Relaxed structures: CaHOF

In CaHOF, a fraction x of the Ca atoms was replaced by Cd. Every composition used one cell of 8 atoms with 2 of these sites, and the atoms and the lattice relaxed.

CaHOF (Pmn21), relaxed in r2SCAN (our DFT code):
{"group": "Pmn2_1", "cell": {"a": 3.533, "b": 5.582, "c": 4.923}, "sites": [["Ca", "2a", 0, 0.2456, 0.9986], ["F", "2a", 0, 0.597, 0.2496], ["H", "2a", 0, 0.7801, 0.9326], ["O", "2a", 0, 0.8808, 0.772]]}

CaHOF (Pmn21), relaxed in LDA (GPAW):
{"group": "Pmn2_1", "cell": {"a": 3.462, "b": 5.467, "c": 4.772}, "sites": [["Ca", "2a", 0, 0.2425, 0.9955], ["F", "2a", 0, 0.6021, 0.2378], ["H", "2a", 0, 0.7709, 0.9451], ["O", "2a", 0, 0.8748, 0.7745]]}

CaHOF (Pmn21), relaxed in r2SCAN+D3(BJ) (our DFT code):
{"group": "Pmn2_1", "cell": {"a": 3.519, "b": 5.562, "c": 4.899}, "sites": [["Ca", "2a", 0, 0.2455, 0.9979], ["F", "2a", 0, 0.5972, 0.2484], ["H", "2a", 0, 0.7791, 0.934], ["O", "2a", 0, 0.8801, 0.7725]]}

CaHOF (Pmn21), relaxed in rMS-RPBEl (VASP):
{"group": "Pmn2_1", "cell": {"a": 3.619, "b": 5.724, "c": 5.054}, "sites": [["Ca", "2a", 0, 0.2453, 0.0011], ["F", "2a", 0, 0.5977, 0.2522], ["H", "2a", 0, 0.7827, 0.928], ["O", "2a", 0, 0.8826, 0.7714]]}

CaCdH2O2F2 (Pm), relaxed in PBEsol (our DFT code):
{"group": "Pm", "cell": {"a": 4.82, "b": 3.494, "c": 5.534, "beta": 90.37}, "sites": [["Ca", "1b", 0.504, 0.5, 0.246], ["Cd", "1a", 0.9906, 0, 0.7732], ["F", "1a", 0.7659, 0, 0.3924], ["F", "1b", 0.2591, 0.5, 0.6008], ["H", "1a", 0.065, 0, 0.2273], ["H", "1b", 0.5582, 0.5, 0.7672], ["O", "1a", 0.2276, 0, 0.1188], ["O", "1b", 0.7241, 0.5, 0.8742]]}

CaCdH2O2F2 (Pm), relaxed in LDA (GPAW):
{"group": "Pm", "cell": {"a": 4.714, "b": 3.438, "c": 5.433, "beta": 90.45}, "sites": [["Ca", "1b", 0.5092, 0.5, 0.2459], ["Cd", "1a", 0.9911, 0, 0.7748], ["F", "1a", 0.7737, 0, 0.3931], ["F", "1b", 0.2587, 0.5, 0.5998], ["H", "1a", 0.0633, 0, 0.2327], ["H", "1b", 0.5479, 0.5, 0.7632], ["O", "1a", 0.2293, 0, 0.1203], ["O", "1b", 0.7212, 0.5, 0.8702]]}

CaCdH2O2F2 (Pm), relaxed in r2SCAN+D3(BJ) (our DFT code):
{"group": "Pm", "cell": {"a": 4.846, "b": 3.487, "c": 5.527, "beta": 90.33}, "sites": [["Ca", "1b", 0.5046, 0.5, 0.2482], ["Cd", "1a", 0.9932, 0, 0.7687], ["F", "1a", 0.7603, 0, 0.3983], ["F", "1b", 0.2509, 0.5, 0.5965], ["H", "1a", 0.0695, 0, 0.2238], ["H", "1b", 0.5631, 0.5, 0.7716], ["O", "1a", 0.2278, 0, 0.1166], ["O", "1b", 0.725, 0.5, 0.8764]]}

CaCdH2O2F2 (Pm), relaxed in rMS-RPBEl (VASP):
{"group": "Pm", "cell": {"a": 4.986, "b": 3.581, "c": 5.678, "beta": 90.33}, "sites": [["Ca", "1b", 0.4997, 0.5, 0.2481], ["Cd", "1a", 0.9902, 0, 0.7713], ["F", "1a", 0.7553, 0, 0.3959], ["F", "1b", 0.2525, 0.5, 0.5999], ["H", "1a", 0.0699, 0, 0.2194], ["H", "1b", 0.5725, 0.5, 0.7725], ["O", "1a", 0.2255, 0, 0.1152], ["O", "1b", 0.7288, 0.5, 0.8778]]}

CdHOF (Pmn21), relaxed in r2SCAN (our DFT code):
{"group": "Pmn2_1", "cell": {"a": 3.452, "b": 5.51, "c": 4.838}, "sites": [["Cd", "2a", 0, 0.2347, 0.0045], ["F", "2a", 0, 0.6012, 0.2422], ["H", "2a", 0, 0.7705, 0.9322], ["O", "2a", 0, 0.88, 0.7739]]}

CdHOF (Pmn21), relaxed in r2SCAN+D3(BJ) (our DFT code):
{"group": "Pmn2_1", "cell": {"a": 3.439, "b": 5.495, "c": 4.816}, "sites": [["Cd", "2a", 0, 0.2346, 0.0036], ["F", "2a", 0, 0.601, 0.2411], ["H", "2a", 0, 0.7697, 0.9335], ["O", "2a", 0, 0.8794, 0.7745]]}

CdHOF (Pmn21), relaxed in rMS-RPBEl (VASP):
{"group": "Pmn2_1", "cell": {"a": 3.522, "b": 5.63, "c": 4.944}, "sites": [["Cd", "2a", 0, 0.2329, 0.0083], ["F", "2a", 0, 0.6051, 0.2421], ["H", "2a", 0, 0.7722, 0.9289], ["O", "2a", 0, 0.8808, 0.7735]]}

CdHOF (Pmn21), relaxed in LDA (SIESTA):
{"group": "Pmn2_1", "cell": {"a": 3.404, "b": 5.418, "c": 4.662}, "sites": [["Cd", "2a", 0, 0.2298, 0.0007], ["F", "2a", 0, 0.6046, 0.2297], ["H", "2a", 0, 0.7581, 0.9475], ["O", "2a", 0, 0.8728, 0.7749]]}
